Relaxed surfaces of Ca2BiPbAlMn5O16 (Pm)

Miller indices refer to the conventional cell with roughly a = 11.5 Å, b = 5.8 Å, c = 5.0 Å, beta = 109.9°. A slab's termination, or an adsorbate's site, needn't be the most stable one. Unless it was free, the lattice is the bulk crystal's, which may come from another functional.

A (100) slab (1 Al, 1 Bi, 2 Ca, 5 Mn, 16 O and 1 Pb atoms, net moment 15 μB), relaxed in r2SCAN+rVV10+U with the first 10 atoms held:
26
Lattice="4.9645 0 0 0 5.8051 0 0 0 24.6838" pbc="T T F"
O 2.562 0 10.649
O 4.96 1.298 10.724
O 2.816 2.903 10.72
O 4.96 4.507 10.724
Ca 0.915 2.903 11.982
Ca 4.035 0 12.517
O 2.144 0 13.789
O 4.962 1.603 13.81
O 2.397 2.903 13.843
O 4.962 4.202 13.81
Bi 0.993 2.903 7.629
O 4.062 2.903 8.571
O 4.236 0 8.703
O 1.784 1.338 8.681
O 1.784 4.467 8.681
Al 0.878 0 9.703
Mn 3.437 1.453 9.702
Mn 3.437 4.353 9.702
Mn 4.074 2.903 14.836
Mn 1.562 1.421 14.855
Mn 1.562 4.384 14.855
O 3.16 1.571 15.831
O 0.713 2.903 15.827
O 3.16 4.234 15.831
O 0.953 0 15.937
Pb 3.986 0 17.098
